Relaxed structures from a DFT study of these cases:
- a 2-atom Ir cluster on hydroxylated α-Al2O3(0001), with 15.3 bridging OH per nm²
- a single Ir adatom on hydroxylated α-Al2O3(0001), with 15.3 bridging OH per nm²
- a 3-atom Ir cluster on hydroxylated α-Al2O3(0001), with 15.3 bridging OH per nm²
- a 4-atom Ir cluster on hydroxylated α-Al2O3(0001), with 15.3 bridging OH per nm²
- a 5-atom Ir cluster on hydroxylated α-Al2O3(0001), with 15.3 bridging OH per nm²
- a 6-atom Ir cluster on hydroxylated α-Al2O3(0001), with 15.3 bridging OH per nm²

They can include metastable forms and reference structures, such as a clean host or a free molecule. Learned potentials proposed many of the starting structures, and made any amorphous part.

A slab (Al49H21IrO84, net moment 1 μB), relaxed in r2SCAN+rVV10 with the first 35 atoms held:
155
Lattice="12.5758 0 0 -6.2879 10.891 0 0 0 26" pbc="T T F"
Al 0.001 0 2
Al 8.085 1.556 2
Al 3.594 3.112 2
Al -0.897 4.668 2
Al 7.187 6.224 2
Al 2.696 7.78 2
Al -1.796 9.336 2
O 11.002 0.59 2.137
O 1.299 1.069 2.137
O 3.871 1.453 2.137
O 6.511 2.146 2.137
O 9.383 2.625 2.137
O -0.621 3.009 2.137
O 2.019 3.702 2.137
O 4.892 4.181 2.137
O 7.464 4.565 2.137
O -2.472 5.258 2.137
O 0.401 5.737 2.137
O 2.972 6.121 2.137
O 5.612 6.814 2.137
O -4.091 7.293 2.137
O -1.519 7.677 2.137
O 1.121 8.369 2.137
O 3.994 8.848 2.137
O 6.565 9.233 2.137
O -3.37 9.925 2.137
O -0.498 10.404 2.137
O 2.074 10.788 2.137
Al 5.39 1.038 3.002
Al 0.899 2.594 3.002
Al 8.984 4.149 3.002
Al 4.492 5.705 3.002
Al 0.001 7.261 3.002
Al -4.49 8.817 3.002
Al 3.594 10.373 3.002
Al 2.696 0.52 3.282
Al 10.78 2.075 3.281
Al 6.288 3.629 3.281
Al 1.797 5.186 3.282
Al -2.692 6.742 3.28
Al 5.389 8.299 3.279
Al 0.898 9.854 3.281
O 4.275 0.065 4.28
O 6.788 0.56 4.277
O 9.597 0.933 4.278
O -0.215 1.621 4.28
O 2.298 2.114 4.279
O 5.106 2.49 4.279
O 7.869 3.178 4.28
O 10.382 3.671 4.278
O 0.616 4.044 4.279
O 3.379 4.733 4.281
O 5.891 5.229 4.28
O 8.701 5.602 4.279
O -1.115 6.288 4.281
O 1.398 6.782 4.277
O 4.21 7.156 4.282
O 6.972 7.844 4.278
O -3.093 8.337 4.28
O -0.285 8.711 4.279
O 2.476 9.401 4.276
O 4.993 9.894 4.278
O -4.776 10.266 4.28
Al 7.19 6.224 5.136
Al 0 0.001 5.154
Al 8.083 1.555 5.153
Al 3.595 3.11 5.154
Al -0.894 4.665 5.154
Al 2.69 7.778 5.151
Al -1.793 9.334 5.153
Al 5.387 1.037 5.613
Al 0.897 2.591 5.615
Al 8.987 4.144 5.611
Al 4.489 5.707 5.615
Al -0.004 7.26 5.615
Al -4.488 8.819 5.606
Al 3.585 10.382 5.605
O 3.792 8.747 6.447
O 8.358 0.122 6.46
O 11.189 0.473 6.464
O 1.112 0.956 6.467
O 3.87 1.678 6.466
O 6.693 2.033 6.468
O 9.198 2.517 6.465
O -0.621 3.231 6.463
O 2.205 3.588 6.468
O 4.709 4.079 6.469
O 7.459 4.782 6.455
O -2.289 5.145 6.469
O 0.216 5.63 6.467
O 2.97 6.344 6.462
O 5.811 6.715 6.476
O 8.296 7.189 6.476
O -1.524 7.899 6.465
O 1.303 8.253 6.468
O 6.565 9.438 6.467
O -3.185 9.814 6.463
O -0.683 10.297 6.465
Al 5.347 8.317 7.344
Al 2.699 0.516 7.393
Al 10.784 2.071 7.391
Al 6.286 3.619 7.397
Al 1.799 5.184 7.393
Al -2.681 6.737 7.402
Al 0.902 9.851 7.39
Al 12.555 0.015 7.734
Al 8.066 1.574 7.726
Al 3.57 3.13 7.728
Al -0.917 4.686 7.727
Al 7.187 6.199 7.687
Al 2.673 7.795 7.732
Al -1.813 9.355 7.723
O 4.241 7.333 8.538
O 6.936 0.442 8.606
O 9.607 1.096 8.564
O -0.424 1.536 8.628
O 2.441 1.996 8.604
O 5.112 2.663 8.574
O 7.659 3.096 8.623
O -2.047 3.553 8.604
O 0.623 4.21 8.569
O 3.172 4.653 8.627
O 6.043 5.131 8.603
O 8.71 5.764 8.566
O -1.319 6.21 8.626
O 1.556 6.664 8.616
O 6.87 7.79 8.649
O -2.964 8.232 8.588
H 7.636 8.409 8.558
O -0.276 8.875 8.566
O 2.273 9.32 8.62
O 5.143 9.761 8.58
O -4.762 10.42 8.557
O -2.218 10.873 8.627
H 4.824 0.596 8.658
H 0.33 2.15 8.658
H 8.412 3.711 8.66
H 3.923 5.269 8.65
H -0.571 6.83 8.659
H 3.029 9.93 8.651
H 7.314 0.164 9.444
H 2.801 1.716 9.449
H -1.68 3.282 9.448
H 9.784 1.322 9.476
H 5.282 2.91 9.483
H 0.79 4.46 9.478
H 6.395 4.903 9.469
H 8.807 6.01 9.49
H 1.941 6.389 9.452
H 4.479 7.504 9.466
H -2.691 7.992 9.476
H -0.107 9.107 9.479
H 5.421 9.488 9.471
H -4.608 10.593 9.486
Ir 6.586 7.655 10.634

A slab (Al49H21IrO84, net moment 1 μB), relaxed in r2SCAN+rVV10 with the first 35 atoms held:
155
Lattice="12.5758 0 0 -6.2879 10.891 0 0 0 26" pbc="T T F"
Al 0.001 0 2
Al 8.085 1.556 2
Al 3.594 3.112 2
Al -0.897 4.668 2
Al 7.187 6.224 2
Al 2.696 7.78 2
Al -1.796 9.336 2
O 11.002 0.59 2.137
O 1.299 1.069 2.137
O 3.871 1.453 2.137
O 6.511 2.146 2.137
O 9.383 2.625 2.137
O -0.621 3.009 2.137
O 2.019 3.702 2.137
O 4.892 4.181 2.137
O 7.464 4.565 2.137
O -2.472 5.258 2.137
O 0.401 5.737 2.137
O 2.972 6.121 2.137
O 5.612 6.814 2.137
O -4.091 7.293 2.137
O -1.519 7.677 2.137
O 1.121 8.369 2.137
O 3.994 8.848 2.137
O 6.565 9.233 2.137
O -3.37 9.925 2.137
O -0.498 10.404 2.137
O 2.074 10.788 2.137
Al 5.39 1.038 3.002
Al 0.899 2.594 3.002
Al 8.984 4.149 3.002
Al 4.492 5.705 3.002
Al 0.001 7.261 3.002
Al -4.49 8.817 3.002
Al 3.594 10.373 3.002
Al 2.695 0.517 3.28
Al 10.78 2.074 3.281
Al 6.291 3.631 3.279
Al 1.796 5.188 3.278
Al -2.695 6.743 3.279
Al 5.391 8.299 3.281
Al 0.899 9.854 3.279
O 4.276 0.067 4.28
O 6.789 0.56 4.278
O 9.599 0.931 4.278
O -0.214 1.622 4.281
O 2.297 2.118 4.28
O 5.108 2.49 4.278
O 7.869 3.176 4.281
O 10.381 3.67 4.276
O 0.617 4.044 4.282
O 3.379 4.732 4.278
O 5.889 5.225 4.279
O 8.698 5.599 4.278
O -1.116 6.29 4.276
O 1.4 6.782 4.278
O 4.206 7.154 4.28
O 6.971 7.845 4.279
O -3.093 8.339 4.277
O -0.284 8.712 4.278
O 2.48 9.4 4.28
O 4.992 9.893 4.279
O -4.775 10.269 4.279
Al 3.598 3.112 5.136
Al 0.002 -0.001 5.155
Al 8.089 1.554 5.154
Al -0.903 4.667 5.15
Al 7.189 6.222 5.152
Al 2.695 7.78 5.154
Al -1.798 9.335 5.153
Al 5.394 1.033 5.61
Al 0.896 2.595 5.614
Al 8.979 4.148 5.614
Al 4.495 5.707 5.604
Al -0.008 7.27 5.604
Al -4.494 8.816 5.613
Al 3.592 10.37 5.614
O 0.199 5.635 6.447
O 8.361 0.119 6.463
O 11.188 0.476 6.468
O 1.116 0.966 6.469
O 3.865 1.67 6.454
O 6.694 2.033 6.469
O 9.198 2.518 6.466
O -0.623 3.233 6.462
O 2.217 3.603 6.476
O 4.702 4.077 6.475
O 7.459 4.787 6.465
O -2.29 5.142 6.468
O 2.972 6.326 6.467
O 5.799 6.702 6.462
O 8.3 7.185 6.464
O -1.523 7.901 6.46
O 1.308 8.253 6.463
O 3.807 8.734 6.467
O 6.565 9.457 6.465
O -3.187 9.812 6.468
O -0.683 10.296 6.464
Al 1.754 5.205 7.346
Al 2.693 0.507 7.398
Al 10.782 2.072 7.393
Al 6.301 3.625 7.403
Al -2.691 6.739 7.391
Al 5.394 8.295 7.394
Al 0.903 9.85 7.392
Al 12.552 0.018 7.728
Al 8.066 1.574 7.726
Al 3.594 3.087 7.686
Al -0.921 4.683 7.73
Al 7.17 6.243 7.722
Al 2.675 7.795 7.732
Al -1.815 9.353 7.725
O 0.646 4.222 8.541
O 6.937 0.441 8.605
O 9.606 1.099 8.57
O -0.421 1.541 8.627
O 2.448 2.019 8.602
H 0.332 2.155 8.65
O 5.117 2.653 8.567
O 7.664 3.097 8.626
O -2.037 3.552 8.616
O 3.277 4.678 8.65
O 6.02 5.12 8.588
H 4.04 5.298 8.552
O 8.707 5.763 8.566
O -1.319 6.208 8.62
O 1.551 6.649 8.581
H -0.564 6.819 8.65
O 4.221 7.307 8.555
O 6.765 7.761 8.627
O -2.944 8.221 8.607
O -0.274 8.876 8.565
O 2.272 9.315 8.628
O 5.136 9.774 8.604
O -4.769 10.441 8.575
O -2.222 10.875 8.623
H 4.817 0.6 8.662
H 8.412 3.717 8.66
H 7.518 8.375 8.658
H 3.027 9.927 8.658
H 7.309 0.169 9.447
H -1.647 3.275 9.449
H -2.562 7.941 9.442
H 5.493 9.493 9.449
H 9.769 1.355 9.477
H 2.796 1.795 9.471
H 5.208 2.906 9.489
H 0.866 4.413 9.468
H 6.298 4.877 9.474
H 8.872 6.002 9.478
H 1.834 6.382 9.473
H 4.378 7.466 9.486
H -0.101 9.111 9.476
H -4.6 10.691 9.483
Ir 3.009 4.542 10.637

A slab (Al49H21IrO84, net moment 1 μB), relaxed in PBEsol with the first 35 atoms held:
155
Lattice="12.5758 0 0 -6.2879 10.891 0 0 0 26" pbc="T T F"
Al 0.001 0 2
Al 8.085 1.556 2
Al 3.594 3.112 2
Al -0.897 4.668 2
Al 7.187 6.224 2
Al 2.696 7.78 2
Al -1.796 9.336 2
O 11.002 0.59 2.137
O 1.299 1.069 2.137
O 3.871 1.453 2.137
O 6.511 2.146 2.137
O 9.383 2.625 2.137
O -0.621 3.009 2.137
O 2.019 3.702 2.137
O 4.892 4.181 2.137
O 7.464 4.565 2.137
O -2.472 5.258 2.137
O 0.401 5.737 2.137
O 2.972 6.121 2.137
O 5.612 6.814 2.137
O -4.091 7.293 2.137
O -1.519 7.677 2.137
O 1.121 8.369 2.137
O 3.994 8.848 2.137
O 6.565 9.233 2.137
O -3.37 9.925 2.137
O -0.498 10.404 2.137
O 2.074 10.788 2.137
Al 5.39 1.038 3.002
Al 0.899 2.594 3.002
Al 8.984 4.149 3.002
Al 4.492 5.705 3.002
Al 0.001 7.261 3.002
Al -4.49 8.817 3.002
Al 3.594 10.373 3.002
Al 2.695 0.52 3.294
Al 10.781 2.075 3.293
Al 6.288 3.629 3.293
Al 1.797 5.186 3.294
Al -2.692 6.742 3.292
Al 5.389 8.3 3.291
Al 0.898 9.854 3.292
O 4.274 0.067 4.29
O 6.786 0.558 4.287
O 9.599 0.934 4.287
O -0.217 1.623 4.29
O 2.296 2.112 4.289
O 5.109 2.49 4.289
O 7.868 3.18 4.29
O 10.381 3.67 4.288
O 0.618 4.043 4.288
O 3.377 4.734 4.291
O 5.889 5.227 4.289
O 8.704 5.602 4.289
O -1.116 6.29 4.291
O 1.396 6.779 4.286
O 4.213 7.156 4.292
O 6.971 7.846 4.287
O -3.095 8.335 4.29
O -0.282 8.711 4.288
O 2.474 9.403 4.285
O 4.992 9.892 4.287
O -4.774 10.266 4.29
Al 7.19 6.223 5.148
Al 0 0 5.169
Al 8.083 1.555 5.166
Al 3.595 3.11 5.168
Al -0.894 4.665 5.168
Al 2.689 7.778 5.165
Al -1.793 9.334 5.165
Al 5.387 1.037 5.625
Al 0.896 2.59 5.628
Al 8.986 4.144 5.623
Al 4.488 5.707 5.628
Al -0.005 7.26 5.628
Al -4.488 8.819 5.618
Al 3.584 10.382 5.617
O 8.357 0.123 6.477
O 11.189 0.473 6.483
O 1.111 0.954 6.487
O 3.87 1.679 6.484
O 6.693 2.032 6.488
O 9.198 2.516 6.483
O -0.623 3.232 6.481
O 2.204 3.588 6.488
O 4.709 4.078 6.489
O 7.457 4.78 6.472
O -2.291 5.145 6.491
O 0.214 5.629 6.485
O 2.968 6.344 6.478
O 5.814 6.715 6.492
O 8.296 7.189 6.497
O -1.525 7.9 6.484
O 1.303 8.252 6.49
O 3.788 8.746 6.463
O 6.565 9.439 6.485
O -3.184 9.815 6.483
O -0.682 10.297 6.483
Al 2.699 0.517 7.413
Al 10.784 2.07 7.412
Al 6.286 3.616 7.419
Al 1.798 5.184 7.412
Al -2.682 6.738 7.426
Al 5.343 8.318 7.362
Al 0.904 9.85 7.41
Al 7.186 6.197 7.71
Al -1.813 9.358 7.749
Al 12.55 0.011 7.765
Al 8.064 1.574 7.753
Al 3.567 3.132 7.756
Al -0.92 4.688 7.756
Al 2.674 7.795 7.764
O 6.932 0.436 8.643
O 9.61 1.081 8.592
O 2.436 1.991 8.642
O 5.114 2.647 8.604
O 10.525 3.548 8.641
O 0.625 4.195 8.598
O 6.034 5.13 8.639
O 8.71 5.751 8.601
O 4.248 7.312 8.559
O -2.973 8.232 8.623
H 7.669 8.43 8.599
O -0.274 8.858 8.595
O 5.133 9.753 8.614
O -4.758 10.401 8.585
H 4.842 0.614 8.678
O -0.419 1.544 8.661
H 0.349 2.165 8.678
O 7.662 3.105 8.655
H 8.427 3.729 8.683
O 3.176 4.663 8.658
H 3.937 5.292 8.663
O -1.314 6.22 8.659
O 1.552 6.658 8.655
H -0.555 6.851 8.678
O 6.885 7.8 8.68
O 2.277 9.33 8.652
H 3.052 9.942 8.671
O -2.213 10.883 8.66
H 7.371 0.118 9.45
H 9.789 1.346 9.505
H 2.855 1.672 9.458
H 5.286 2.936 9.511
H -1.625 3.239 9.457
H 0.792 4.488 9.505
H 6.436 4.884 9.491
H 8.772 6.053 9.523
H 1.997 6.346 9.461
H 4.544 7.492 9.493
H -2.646 7.959 9.495
H -0.103 9.132 9.506
H 5.448 9.425 9.498
H -4.607 10.61 9.518
Ir 6.514 7.673 10.617

A slab (Al49H21IrO84, net moment 1 μB), relaxed in rev-vdW-DF2 with the first 35 atoms held:
155
Lattice="12.5758 0 0 -6.2879 10.891 0 0 0 26" pbc="T T F"
Al 0.001 0 2
Al 8.085 1.556 2
Al 3.594 3.112 2
Al -0.897 4.668 2
Al 7.187 6.224 2
Al 2.696 7.78 2
Al -1.796 9.336 2
O 11.002 0.59 2.137
O 1.299 1.069 2.137
O 3.871 1.453 2.137
O 6.511 2.146 2.137
O 9.383 2.625 2.137
O -0.621 3.009 2.137
O 2.019 3.702 2.137
O 4.892 4.181 2.137
O 7.464 4.565 2.137
O -2.472 5.258 2.137
O 0.401 5.737 2.137
O 2.972 6.121 2.137
O 5.612 6.814 2.137
O -4.091 7.293 2.137
O -1.519 7.677 2.137
O 1.121 8.369 2.137
O 3.994 8.848 2.137
O 6.565 9.233 2.137
O -3.37 9.925 2.137
O -0.498 10.404 2.137
O 2.074 10.788 2.137
Al 5.39 1.038 3.002
Al 0.899 2.594 3.002
Al 8.984 4.149 3.002
Al 4.492 5.705 3.002
Al 0.001 7.261 3.002
Al -4.49 8.817 3.002
Al 3.594 10.373 3.002
Al 2.696 0.52 3.302
Al 10.78 2.075 3.3
Al 6.288 3.629 3.301
Al 1.797 5.186 3.302
Al -2.692 6.742 3.3
Al 5.389 8.299 3.299
Al 0.898 9.854 3.3
O 4.273 0.066 4.3
O 6.788 0.558 4.296
O 9.598 0.935 4.297
O -0.217 1.622 4.3
O 2.298 2.112 4.299
O 5.108 2.491 4.299
O 7.867 3.179 4.3
O 10.383 3.669 4.298
O 0.618 4.045 4.298
O 3.377 4.734 4.301
O 5.891 5.227 4.3
O 8.703 5.603 4.299
O -1.117 6.289 4.301
O 1.398 6.779 4.296
O 4.212 7.157 4.302
O 6.97 7.845 4.298
O -3.093 8.334 4.3
O -0.283 8.712 4.298
O 2.474 9.402 4.295
O 4.994 9.892 4.297
O -4.774 10.267 4.3
Al 0 0.001 5.182
Al 8.083 1.555 5.181
Al 3.595 3.11 5.182
Al -0.894 4.665 5.182
Al 7.19 6.223 5.164
Al 2.689 7.778 5.179
Al -1.793 9.334 5.18
Al 5.387 1.037 5.642
Al 0.897 2.59 5.644
Al 8.987 4.144 5.64
Al 4.489 5.706 5.644
Al -0.004 7.26 5.644
Al -4.488 8.819 5.635
Al 3.585 10.382 5.634
O 8.357 0.121 6.499
O 11.189 0.475 6.502
O 1.114 0.955 6.507
O 3.869 1.676 6.505
O 6.693 2.034 6.508
O 9.2 2.517 6.504
O -0.623 3.229 6.503
O 2.204 3.589 6.508
O 4.711 4.078 6.509
O 7.457 4.78 6.493
O -2.29 5.146 6.509
O 0.217 5.629 6.507
O 2.969 6.343 6.5
O 5.812 6.717 6.515
O 8.296 7.19 6.519
O -1.525 7.898 6.505
O 1.302 8.254 6.509
O 3.791 8.747 6.484
O 6.565 9.436 6.507
O -3.185 9.816 6.503
O -0.68 10.297 6.505
Al 2.7 0.516 7.441
Al 10.785 2.07 7.439
Al 6.287 3.618 7.446
Al 1.8 5.184 7.44
Al 5.345 8.317 7.391
Al 0.904 9.85 7.438
Al -2.68 6.737 7.452
Al 7.186 6.198 7.739
Al 12.554 0.014 7.788
Al 8.065 1.574 7.779
Al 3.569 3.131 7.782
Al -0.918 4.686 7.781
Al 2.673 7.795 7.787
Al -1.812 9.357 7.776
O 9.61 1.081 8.623
O 5.114 2.648 8.634
O 0.626 4.196 8.628
O 8.712 5.75 8.626
O 4.245 7.317 8.591
O -2.975 8.235 8.648
H 7.66 8.421 8.637
O -0.274 8.86 8.625
O 5.133 9.761 8.64
O -4.759 10.405 8.615
O 6.926 0.443 8.668
H 4.84 0.609 8.72
O -0.418 1.542 8.691
O 2.431 1.997 8.667
H 0.346 2.162 8.72
O 7.664 3.102 8.686
O 10.519 3.554 8.666
H 8.426 3.724 8.723
O 3.177 4.66 8.689
O 6.03 5.133 8.662
H 3.938 5.284 8.708
O -1.313 6.215 8.69
O 1.546 6.664 8.679
H -0.556 6.843 8.722
O 6.881 7.794 8.726
O 2.279 9.326 8.683
H 3.047 9.941 8.713
O -2.212 10.88 8.69
H 7.318 0.156 9.508
H 9.788 1.319 9.543
H 2.806 1.707 9.514
H 5.285 2.91 9.549
H -1.676 3.274 9.514
H 0.792 4.458 9.544
H 6.39 4.905 9.536
H 1.946 6.381 9.517
H 4.502 7.488 9.529
H -2.688 7.989 9.542
H -0.105 9.106 9.545
H 5.428 9.473 9.536
H 8.8 6.012 9.556
H -4.608 10.592 9.553
Ir 6.562 7.678 10.701

A slab (Al49H21Ir2O84, net moment 4 μB), relaxed in r2SCAN+rVV10 with the first 35 atoms held:
156
Lattice="12.5758 0 0 -6.2879 10.891 0 0 0 26" pbc="T T F"
Al 0.001 0 2
Al 8.085 1.556 2
Al 3.594 3.112 2
Al -0.897 4.668 2
Al 7.187 6.224 2
Al 2.696 7.78 2
Al -1.796 9.336 2
O 11.002 0.59 2.137
O 1.299 1.069 2.137
O 3.871 1.453 2.137
O 6.511 2.146 2.137
O 9.383 2.625 2.137
O -0.621 3.009 2.137
O 2.019 3.702 2.137
O 4.892 4.181 2.137
O 7.464 4.565 2.137
O -2.472 5.258 2.137
O 0.401 5.737 2.137
O 2.972 6.121 2.137
O 5.612 6.814 2.137
O -4.091 7.293 2.137
O -1.519 7.677 2.137
O 1.121 8.369 2.137
O 3.994 8.848 2.137
O 6.565 9.233 2.137
O -3.37 9.925 2.137
O -0.498 10.404 2.137
O 2.074 10.788 2.137
Al 5.39 1.038 3.002
Al 0.899 2.594 3.002
Al 8.984 4.149 3.002
Al 4.492 5.705 3.002
Al 0.001 7.261 3.002
Al -4.49 8.817 3.002
Al 3.594 10.373 3.002
Al 2.695 0.519 3.279
Al 10.78 2.075 3.28
Al 6.289 3.631 3.279
Al 1.797 5.186 3.279
Al -2.694 6.742 3.28
Al 5.392 8.298 3.278
Al 0.897 9.855 3.278
O 4.274 0.066 4.277
O 6.789 0.559 4.278
O 9.596 0.931 4.28
O -0.216 1.621 4.28
O 2.296 2.116 4.277
O 5.105 2.489 4.277
O 7.87 3.177 4.28
O 10.382 3.67 4.279
O 0.614 4.045 4.279
O 3.378 4.734 4.28
O 5.891 5.227 4.278
O 8.7 5.599 4.278
O -1.112 6.289 4.281
O 1.399 6.785 4.279
O 4.21 7.156 4.278
O 6.971 7.844 4.28
O -3.093 8.338 4.277
O -0.281 8.712 4.281
O 2.48 9.4 4.279
O 4.991 9.894 4.279
O -4.775 10.267 4.278
Al 2.699 7.779 5.137
Al -1.8 9.334 5.15
Al 0.003 -0.001 5.152
Al 8.084 1.557 5.154
Al 3.592 3.111 5.153
Al -0.897 4.667 5.155
Al 7.19 6.221 5.154
Al 5.383 1.045 5.606
Al 0.895 2.594 5.612
Al 8.982 4.148 5.614
Al 4.495 5.701 5.609
Al -0.003 7.262 5.614
Al -4.494 8.816 5.613
Al 3.595 10.375 5.605
O 8.36 0.108 6.468
O 11.187 0.478 6.465
O 1.113 0.962 6.464
O 3.866 1.678 6.46
O 6.697 2.032 6.463
O 9.197 2.512 6.467
O -0.622 3.234 6.466
O 2.202 3.589 6.468
O 4.706 4.074 6.464
O 7.463 4.787 6.463
O -2.287 5.145 6.468
O 0.217 5.634 6.469
O 2.967 6.339 6.455
O 5.798 6.701 6.466
O 8.3 7.186 6.466
O -1.52 7.901 6.463
O 1.314 8.268 6.476
O 3.807 8.742 6.469
O 6.562 9.455 6.463
O -3.188 9.811 6.466
O -0.695 10.301 6.451
Al 2.697 0.517 7.391
Al 10.784 2.072 7.394
Al 6.291 3.627 7.392
Al 1.795 5.178 7.397
Al -2.692 6.74 7.394
Al 5.403 8.294 7.397
Al 0.866 9.868 7.357
Al 12.558 0.02 7.723
Al 8.065 1.575 7.73
Al 3.572 3.13 7.724
Al -0.922 4.686 7.728
Al 7.168 6.241 7.726
Al 2.695 7.763 7.686
Al -1.821 9.352 7.725
H 3.116 9.974 8.547
O 6.934 0.435 8.58
H 4.821 0.601 8.644
O 9.608 1.084 8.561
O -0.422 1.538 8.627
O 2.444 1.999 8.606
O 5.113 2.655 8.567
O 7.661 3.093 8.628
O -2.05 3.551 8.605
O 0.621 4.222 8.575
O 3.167 4.654 8.622
O 6.039 5.11 8.606
O 8.707 5.767 8.569
O -1.322 6.208 8.627
O 1.555 6.69 8.608
O 4.22 7.321 8.562
O 6.766 7.765 8.625
O -2.938 8.221 8.614
O -0.261 8.893 8.557
O 2.361 9.345 8.629
O 5.127 9.784 8.594
O -4.768 10.432 8.567
O -2.219 10.877 8.62
H 0.332 2.152 8.658
H 8.414 3.707 8.659
H 3.921 5.267 8.656
H -0.569 6.822 8.661
H 7.516 8.382 8.659
H 2.822 1.722 9.443
H 6.414 4.836 9.446
H 7.172 0.199 9.489
H 9.766 1.27 9.487
H 5.279 2.9 9.477
H -1.688 3.273 9.45
H 0.785 4.469 9.485
H 8.874 6.017 9.478
H 1.905 6.44 9.469
H 4.354 7.537 9.487
H -2.554 7.948 9.451
H -0.105 9.121 9.486
H 5.44 9.529 9.465
H -4.602 10.671 9.478
Ir 2.03 9.19 10.713
Ir 1.572 9.105 12.891

A slab (Al49H21Ir2O84, net moment 4 μB), relaxed in PBEsol with the first 35 atoms held:
156
Lattice="12.5758 0 0 -6.2879 10.891 0 0 0 26" pbc="T T F"
Al 0.001 0 2
Al 8.085 1.556 2
Al 3.594 3.112 2
Al -0.897 4.668 2
Al 7.187 6.224 2
Al 2.696 7.78 2
Al -1.796 9.336 2
O 11.002 0.59 2.137
O 1.299 1.069 2.137
O 3.871 1.453 2.137
O 6.511 2.146 2.137
O 9.383 2.625 2.137
O -0.621 3.009 2.137
O 2.019 3.702 2.137
O 4.892 4.181 2.137
O 7.464 4.565 2.137
O -2.472 5.258 2.137
O 0.401 5.737 2.137
O 2.972 6.121 2.137
O 5.612 6.814 2.137
O -4.091 7.293 2.137
O -1.519 7.677 2.137
O 1.121 8.369 2.137
O 3.994 8.848 2.137
O 6.565 9.233 2.137
O -3.37 9.925 2.137
O -0.498 10.404 2.137
O 2.074 10.788 2.137
Al 5.39 1.038 3.002
Al 0.899 2.594 3.002
Al 8.984 4.149 3.002
Al 4.492 5.705 3.002
Al 0.001 7.261 3.002
Al -4.49 8.817 3.002
Al 3.594 10.373 3.002
Al 2.695 0.519 3.293
Al 10.78 2.075 3.294
Al 6.289 3.631 3.293
Al 1.797 5.185 3.293
Al -2.694 6.742 3.294
Al 5.392 8.298 3.292
Al 0.897 9.855 3.292
O 4.272 0.068 4.287
O 6.788 0.557 4.288
O 9.598 0.931 4.29
O -0.218 1.623 4.29
O 2.295 2.114 4.287
O 5.108 2.489 4.288
O 7.868 3.178 4.29
O 10.381 3.667 4.289
O 0.617 4.046 4.289
O 3.376 4.736 4.29
O 5.889 5.225 4.288
O 8.703 5.599 4.288
O -1.114 6.291 4.291
O 1.398 6.783 4.29
O 4.213 7.157 4.288
O 6.969 7.846 4.291
O -3.095 8.335 4.287
O -0.279 8.712 4.292
O 2.479 9.402 4.289
O 4.99 9.891 4.289
O -4.773 10.267 4.288
Al 8.084 1.556 5.168
Al 3.592 3.111 5.166
Al -0.897 4.667 5.168
Al 7.191 6.22 5.167
Al 2.7 7.778 5.15
Al -1.8 9.333 5.165
Al -6.285 10.89 5.165
Al 5.382 1.044 5.62
Al 0.895 2.594 5.625
Al 8.981 4.146 5.627
Al 4.494 5.701 5.623
Al -0.002 7.263 5.628
Al -4.495 8.815 5.626
Al 3.594 10.374 5.619
O 8.359 0.107 6.488
O 11.187 0.477 6.484
O 1.113 0.962 6.483
O 3.865 1.679 6.478
O 6.697 2.03 6.484
O 9.196 2.511 6.488
O -0.622 3.235 6.484
O 2.202 3.589 6.488
O 4.706 4.073 6.484
O 7.462 4.787 6.481
O -2.287 5.144 6.488
O 0.217 5.634 6.49
O 2.967 6.339 6.474
O 5.796 6.7 6.489
O 8.299 7.185 6.485
O -1.522 7.901 6.481
O 1.318 8.269 6.496
O 3.807 8.742 6.492
O 6.562 9.457 6.482
O -3.189 9.81 6.487
O -0.699 10.3 6.472
Al 2.697 0.516 7.41
Al 10.784 2.072 7.413
Al 6.291 3.627 7.413
Al 1.795 5.176 7.419
Al -2.693 6.74 7.413
Al 5.404 8.295 7.418
Al 0.862 9.869 7.379
Al 12.558 0.022 7.75
Al 2.694 7.764 7.715
Al 8.062 1.574 7.761
Al 3.57 3.131 7.753
Al -0.925 4.687 7.756
Al 7.165 6.242 7.755
Al -1.824 9.353 7.759
O 6.919 0.433 8.613
O 9.613 1.061 8.586
O 2.437 1.994 8.642
O 5.115 2.639 8.596
O 10.518 3.546 8.64
O 0.622 4.205 8.604
O 6.033 5.105 8.644
O 8.71 5.75 8.598
O 1.544 6.688 8.641
O 4.222 7.303 8.594
O -0.255 8.871 8.575
O 5.119 9.782 8.63
H 3.135 10.001 8.591
O -4.766 10.414 8.594
H 4.839 0.615 8.666
O -0.417 1.548 8.659
H 0.35 2.169 8.678
O 7.666 3.102 8.661
H 8.433 3.724 8.678
O 3.17 4.661 8.656
H 3.936 5.283 8.678
O -1.318 6.217 8.659
H -0.553 6.842 8.667
O 6.769 7.774 8.658
O -2.944 8.215 8.652
H 7.53 8.402 8.677
O 2.371 9.352 8.674
O -2.219 10.887 8.653
H 7.184 0.166 9.525
H 9.772 1.269 9.517
H 2.869 1.68 9.454
H 5.286 2.914 9.507
H -1.645 3.232 9.462
H 0.791 4.484 9.515
H 6.462 4.795 9.458
H 8.879 6.035 9.507
H 1.931 6.423 9.493
H 4.348 7.563 9.519
H -2.51 7.906 9.464
H -0.042 9.054 9.523
H 5.486 9.498 9.482
H -4.593 10.687 9.506
Ir 1.944 9.26 10.728
Ir 1.412 9.26 12.89
